Relaxed structures: P-4m2 AlGaAs2(100) [zincblende (110)] on R-3m Bi2Te3(0001)

4 cells of AlGaAs2(100) on 5 of Bi2Te3(0001), with [010] along [10-10]; the film is strained by −3.2% and −4.8% in the plane and +2.4% along its normal. The learned potential PET-MAD placed the film on the substrate, for up to three pairs of terminations. DFT then relaxed up to 6 Å on each side of the interface, with the rest of the substrate held and the rest of the film rigid, and the same atoms of each slab alone.

The strained slab of P-4m2 AlGaAs2(100) [zincblende (110)] alone (24 Al, 48 As and 24 Ga atoms), relaxed in r2SCAN+rVV10:
96
Lattice="0 7.6092 0 -10.983 -3.8046 0 0 0 38.4" pbc="T T F"
As -8.77 0.557 7.652
As -3.279 0.557 7.652
As -8.77 4.362 7.652
As -3.279 4.361 7.652
Al -7.543 -1.345 8.361
Al -7.543 2.459 8.361
Al -2.051 2.459 8.361
Al -2.051 6.264 8.361
Ga -9.829 -3.248 9.883
Ga -9.829 0.557 9.883
Ga -4.338 0.557 9.883
Ga -4.338 4.361 9.883
As -5.801 -1.346 10.014
As -5.801 2.459 10.014
As -0.31 2.459 10.014
As -0.31 6.264 10.014
As -8.572 0.558 12.008
As -3.081 0.558 12.008
As -8.572 4.363 12.008
As -3.081 4.363 12.008
Al -7.121 -1.344 12.06
Al -7.121 2.461 12.06
Al -1.629 2.461 12.06
Al -1.629 6.265 12.06
Ga -9.857 -3.249 14.088
As -5.804 -1.348 14.087
Ga -9.857 0.556 14.088
Ga -4.365 0.556 14.088
As -5.804 2.456 14.087
As -0.313 2.456 14.087
Ga -4.365 4.36 14.088
As -0.313 6.261 14.087
Al -7.105 -1.332 16.133
As -8.538 0.571 16.134
As -3.046 0.571 16.134
Al -7.105 2.472 16.133
Al -1.614 2.472 16.133
As -8.538 4.376 16.134
As -3.046 4.376 16.134
Al -1.614 6.277 16.133
Ga -9.857 -3.249 18.18
As -5.804 -1.348 18.18
Ga -9.857 0.556 18.18
Ga -4.365 0.556 18.18
As -5.804 2.456 18.18
As -0.313 2.456 18.18
Ga -4.365 4.36 18.18
As -0.313 6.261 18.18
Al -7.105 -1.332 20.226
As -8.538 0.571 20.226
As -3.046 0.571 20.226
Al -7.105 2.472 20.226
Al -1.614 2.472 20.226
As -8.538 4.376 20.226
As -3.046 4.376 20.226
Al -1.614 6.277 20.226
Ga -9.857 -3.249 22.273
As -5.804 -1.348 22.272
Ga -9.857 0.556 22.273
Ga -4.365 0.556 22.273
As -5.804 2.456 22.272
As -0.313 2.456 22.272
Ga -4.365 4.36 22.273
As -0.313 6.261 22.272
Al -7.105 -1.332 24.318
As -8.538 0.571 24.318
As -3.046 0.571 24.318
Al -7.105 2.472 24.318
Al -1.614 2.472 24.318
As -8.538 4.376 24.318
As -3.046 4.376 24.318
Al -1.614 6.277 24.318
Ga -9.88 -3.235 26.329
Ga -9.88 0.57 26.329
Ga -4.388 0.57 26.329
Ga -4.388 4.375 26.329
As -5.841 -1.333 26.395
As -5.841 2.472 26.395
As -0.349 2.472 26.395
As -0.349 6.276 26.395
As -8.539 0.573 28.359
As -3.048 0.573 28.359
As -8.539 4.377 28.359
As -3.048 4.377 28.359
Al -7.092 -1.33 28.528
Al -7.092 2.475 28.528
Al -1.6 2.475 28.528
Al -1.6 6.279 28.528
Ga -10.297 -3.23 29.983
Ga -10.297 0.574 29.983
Ga -4.806 0.574 29.983
Ga -4.806 4.379 29.983
As -5.998 -1.327 30.732
As -5.998 2.477 30.732
As -0.506 2.477 30.732
As -0.506 6.282 30.732

The interface (24 Al, 48 As, 30 Bi, 24 Ga and 45 Te atoms), relaxed in r2SCAN+rVV10:
171
Lattice="0 7.6092 0 -10.983 -3.8046 0 0 0 69.12" pbc="T T F"
Te -10.976 -3.8 7.225
Te -8.779 0.005 7.225
Te -4.386 0.005 7.225
Te -6.583 3.81 7.225
Te -2.189 3.81 7.225
Bi -8.78 -2.531 8.932
Bi -10.976 1.273 8.932
Bi -6.583 1.273 8.932
Bi -2.19 1.273 8.932
Bi -4.386 5.078 8.932
Te -10.979 -1.264 10.996
Te -6.586 -1.264 10.996
Te -8.783 2.54 10.996
Te -4.39 2.54 10.996
Te -2.193 6.345 10.996
Bi -8.786 0 13.032
Bi -4.393 0 13.032
Bi 0 0 13.032
Bi -6.59 3.805 13.032
Bi -2.197 3.805 13.032
Te -8.786 -2.536 14.751
Te -6.59 1.268 14.751
Te -2.197 1.268 14.751
Te -4.393 5.073 14.751
Te 0 5.073 14.751
Te -6.59 -1.268 17.764
Te -8.786 2.536 17.764
Te -4.393 2.536 17.764
Te 0 2.536 17.764
Te -2.197 6.341 17.764
Bi -8.786 0 19.483
Bi -4.393 0 19.483
Bi 0 0 19.483
Bi -6.59 3.805 19.483
Bi -2.197 3.805 19.483
Te -8.786 -2.536 21.521
Te -6.59 1.268 21.521
Te -2.197 1.268 21.521
Te -4.393 5.073 21.521
Te 0 5.073 21.521
Bi -6.59 -1.268 23.56
Bi -8.786 2.536 23.56
Bi -4.393 2.536 23.56
Bi 0 2.536 23.56
Bi -2.197 6.341 23.56
Te -8.786 0 25.279
Te -4.393 0 25.279
Te 0 0 25.279
Te -6.59 3.805 25.279
Te -2.197 3.805 25.279
Te -8.786 -2.536 28.291
Te -6.59 1.268 28.291
Te -2.197 1.268 28.291
Te -4.393 5.073 28.291
Te 0 5.073 28.291
Bi -6.59 -1.268 30.01
Bi -8.786 2.536 30.01
Bi -4.393 2.536 30.01
Bi 0 2.536 30.01
Bi -2.197 6.341 30.01
Te -6.584 3.795 32.028
Te -0.01 7.604 32.041
Te -8.784 0.008 32.079
Te -4.404 0.003 32.074
Te -2.189 3.802 32.051
Bi -8.787 -2.567 34.059
Bi -2.205 1.244 34.102
Bi -10.982 1.27 34.12
Bi -6.598 1.265 34.132
Bi -4.385 5.058 34.081
Te -10.945 -1.283 35.761
Te -6.606 -1.285 35.751
Te -4.36 2.527 35.837
Te -2.237 6.332 35.823
Te -8.806 2.53 35.865
As -6.302 0.639 38.838
As -0.803 0.635 38.834
As -6.297 4.432 38.832
As -0.806 4.436 38.834
Ga -5.082 -1.268 39.545
Ga -10.554 2.534 39.522
Ga -5.058 2.534 39.528
Ga -10.565 -1.268 39.556
Al -1.889 0.627 41.046
Al -7.381 4.437 41.046
Al -1.89 4.448 41.047
Al -7.381 0.637 41.05
As -8.833 -1.268 41.202
As -8.839 2.537 41.19
As -3.335 2.537 41.189
As -3.354 6.342 41.197
Ga -10.177 -1.268 43.234
Ga -4.688 -1.267 43.236
As -6.135 0.638 43.173
As -0.646 0.634 43.172
Ga -10.174 2.537 43.23
Ga -4.678 2.538 43.227
As -6.136 4.437 43.172
As -0.645 4.441 43.172
As -8.846 -1.263 45.253
Al -7.413 0.638 45.253
Al -1.922 0.638 45.253
As -8.846 2.542 45.253
As -3.354 2.542 45.253
Al -7.413 4.443 45.253
Al -1.922 4.443 45.253
As -3.354 6.347 45.253
Ga -10.165 -1.278 47.3
Ga -4.674 -1.278 47.3
As -6.112 0.622 47.299
As -0.621 0.622 47.299
Ga -10.165 2.527 47.3
Ga -4.674 2.527 47.3
As -6.112 4.427 47.299
As -0.621 4.427 47.299
As -8.846 -1.263 49.345
Al -7.413 0.638 49.345
Al -1.922 0.638 49.345
As -8.846 2.542 49.345
As -3.354 2.542 49.345
Al -7.413 4.443 49.345
Al -1.922 4.443 49.345
As -3.354 6.347 49.345
Ga -10.165 -1.278 51.392
Ga -4.674 -1.278 51.392
As -6.112 0.622 51.391
As -0.621 0.622 51.391
Ga -10.165 2.527 51.392
Ga -4.674 2.527 51.392
As -6.112 4.427 51.391
As -0.621 4.427 51.391
As -8.846 -1.263 53.438
Al -7.413 0.638 53.438
Al -1.922 0.638 53.438
As -8.846 2.542 53.438
As -3.354 2.542 53.438
Al -7.413 4.443 53.438
Al -1.922 4.443 53.438
As -3.354 6.347 53.438
Ga -10.165 -1.278 55.484
Ga -4.674 -1.278 55.484
As -6.112 0.622 55.484
As -0.621 0.622 55.484
Ga -10.165 2.527 55.484
Ga -4.674 2.527 55.484
As -6.112 4.427 55.484
As -0.621 4.427 55.484
As -8.87 -1.278 57.55
Al -7.427 0.625 57.506
Al -1.936 0.625 57.506
As -8.87 2.527 57.55
As -3.378 2.527 57.55
Al -7.427 4.429 57.506
Al -1.936 4.429 57.506
As -3.378 6.331 57.55
As -6.112 0.629 59.544
As -0.621 0.629 59.544
As -6.112 4.434 59.544
As -0.621 4.433 59.544
Ga -10.142 -1.273 59.675
Ga -4.65 -1.273 59.675
Ga -10.142 2.532 59.675
Ga -4.65 2.532 59.675
Al -7.859 0.628 61.194
Al -2.367 0.628 61.194
Al -7.859 4.432 61.194
Al -2.367 4.432 61.194
As -9.08 -1.274 61.904
As -9.08 2.531 61.904
As -3.588 2.531 61.904
As -3.588 6.336 61.904

The strained slab of P-4m2 AlGaAs2(100) [zincblende (110)] alone (24 Al, 48 As and 24 Ga atoms), relaxed in r2SCAN+rVV10:
96
Lattice="0 7.6092 0 -10.983 -3.8046 0 0 0 38.4" pbc="T T F"
As -6.29 0.644 7.655
As -0.799 0.644 7.655
As -6.29 4.448 7.656
As -0.798 4.448 7.656
Ga -10.576 -1.259 8.398
Ga -5.084 -1.259 8.398
Ga -10.576 2.546 8.398
Ga -5.084 2.546 8.398
Al -7.381 0.644 9.867
Al -1.889 0.644 9.867
Al -7.381 4.449 9.867
Al -1.889 4.449 9.867
As -8.833 -1.258 10.033
As -8.833 2.547 10.033
As -3.342 2.546 10.033
As -3.342 6.351 10.033
As -6.133 0.643 11.995
As -0.642 0.643 11.995
As -6.133 4.448 11.995
As -0.642 4.448 11.995
Ga -10.172 -1.259 12.067
Ga -4.681 -1.259 12.067
Ga -10.172 2.546 12.067
Ga -4.681 2.546 12.067
As -8.836 -1.254 14.081
Al -7.404 0.647 14.081
Al -1.912 0.647 14.081
As -8.836 2.551 14.081
As -3.345 2.551 14.081
Al -7.404 4.452 14.081
Al -1.912 4.452 14.081
As -3.345 6.355 14.081
Ga -10.155 -1.269 16.128
Ga -4.664 -1.269 16.128
As -6.102 0.631 16.127
As -0.611 0.631 16.127
Ga -10.155 2.535 16.128
Ga -4.664 2.535 16.128
As -6.102 4.436 16.127
As -0.611 4.436 16.127
As -8.836 -1.254 18.173
Al -7.404 0.647 18.173
Al -1.912 0.647 18.173
As -8.836 2.551 18.173
As -3.345 2.551 18.173
Al -7.404 4.452 18.173
Al -1.912 4.452 18.173
As -3.345 6.355 18.173
Ga -10.155 -1.269 20.22
Ga -4.664 -1.269 20.22
As -6.102 0.631 20.219
As -0.611 0.631 20.219
Ga -10.155 2.535 20.22
Ga -4.664 2.535 20.22
As -6.102 4.436 20.219
As -0.611 4.436 20.219
As -8.836 -1.254 22.266
Al -7.404 0.647 22.265
Al -1.912 0.647 22.265
As -8.836 2.551 22.266
As -3.345 2.551 22.266
Al -7.404 4.452 22.265
Al -1.912 4.452 22.265
As -3.345 6.355 22.266
Ga -10.155 -1.269 24.312
Ga -4.664 -1.269 24.312
As -6.102 0.631 24.312
As -0.611 0.631 24.312
Ga -10.155 2.535 24.312
Ga -4.664 2.535 24.312
As -6.102 4.436 24.312
As -0.611 4.436 24.312
Al -7.418 0.634 26.334
Al -1.926 0.634 26.334
Al -7.418 4.438 26.334
Al -1.926 4.438 26.334
As -8.86 -1.269 26.378
As -8.86 2.536 26.378
As -3.368 2.536 26.378
As -3.368 6.34 26.378
As -6.103 0.638 28.372
As -0.611 0.638 28.372
As -6.103 4.442 28.372
As -0.611 4.442 28.372
Ga -10.132 -1.264 28.503
Ga -4.64 -1.264 28.503
Ga -10.132 2.54 28.503
Ga -4.64 2.541 28.503
Al -7.849 0.636 30.022
Al -2.357 0.636 30.022
Al -7.849 4.441 30.022
Al -2.357 4.441 30.022
As -9.07 -1.265 30.732
As -9.07 2.54 30.732
As -3.578 2.54 30.732
As -3.578 6.344 30.732
